Relaxed surfaces of GeLi2Ni (F-43m)

Miller indices refer to the conventional cell with roughly a = 5.8 Å. A slab's termination, or an adsorbate's site, needn't be the most stable one. Unless it was free, the lattice is the bulk crystal's, which may come from another functional.

A (111) slab (5 Ge, 10 Li and 5 Ni atoms), relaxed in r2SCAN with the first 8 atoms held:
20
Lattice="4.0862 0 0 -2.0431 3.5388 0 0 0 29.9078" pbc="T T F"
Ge 0 2.359 12.035
Li 2.043 1.18 12.869
Li 0 0 13.703
Ni 0 2.359 14.537
Ge 2.043 1.18 15.371
Li 0 0 16.205
Li 0 2.359 17.039
Ni 2.043 1.18 17.873
Li 0 2.359 6.924
Ni 2.043 1.18 8.144
Ge 0 0 8.486
Li 0 2.359 9.493
Li 2.043 1.18 10.471
Ni 0 0 11.195
Ge 0 0 18.736
Li 0 2.359 19.441
Li 2.043 1.18 20.383
Ni 0 0 21.363
Ge 0 2.359 21.877
Li 2.043 1.18 23.008

A (331) slab (8 Ge, 16 Li and 8 Ni atoms), relaxed in r2SCAN with the first 12 atoms held:
32
Lattice="4.0862 0 0 2.0431 8.9057 0 0 0 24.3345" pbc="T T F"
Ge 4.086 6.562 10.344
Li 2.043 5.156 10.676
Li 4.086 3.75 11.007
Ni 2.043 2.344 11.339
Ge 4.086 0.937 11.67
Li 4.086 8.437 12.002
Li 2.043 7.031 12.333
Ni 4.086 5.625 12.664
Ge 2.043 4.218 12.996
Li 4.086 2.812 13.327
Li 2.043 1.406 13.659
Ni 0 0 13.99
Li 4.088 2.888 6.96
Ni 2.045 1.281 7.667
Ge 4.089 0.128 7.763
Li 4.088 7.535 7.893
Li 2.045 5.915 8.134
Ge 2.045 3.375 8.806
Ni 4.088 4.664 8.935
Li 4.088 1.979 9.384
Li 2.043 0.428 9.794
Ni 2.042 7.903 9.94
Ge 4.087 7.569 14.383
Li 2.044 6.138 14.538
Li 4.086 4.566 14.897
Ni 2.043 3.214 15.446
Ge 4.086 1.877 15.52
Li 2.043 0.611 16.207
Ni 4.086 6.304 16.399
Li 2.043 7.847 16.436
Ge 2.043 5.225 16.807
Li 4.085 3.665 17.416

A (110) slab (7 Ge, 14 Li and 7 Ni atoms), relaxed in r2SCAN:
28
Lattice="4.0862 0 0 0 5.7788 0 0 0 26.3187" pbc="T T F"
Li 0 2.728 6.834
Li 2.043 4.463 6.838
Ge 0 0.136 7.118
Ni 2.043 1.281 7.321
Ni 0 4.323 8.925
Ge 2.043 2.947 8.992
Li 0 1.513 9.156
Li 2.043 5.714 9.209
Ni 2.043 1.454 11.146
Li 0 2.939 11.093
Li 2.043 4.297 11.134
Ge 0 5.76 11.121
Li 0 1.461 13.159
Ge 2.043 2.903 13.159
Ni 0 4.329 13.159
Li 2.043 5.764 13.159
Ni 2.043 1.454 15.173
Li 0 2.939 15.226
Li 2.043 4.297 15.185
Ge 0 5.76 15.197
Li 2.043 5.714 17.11
Li 0 1.513 17.163
Ge 2.043 2.947 17.327
Ni 0 4.323 17.393
Ni 2.043 1.281 18.998
Ge 0 0.136 19.201
Li 0 2.728 19.485
Li 2.043 4.463 19.48
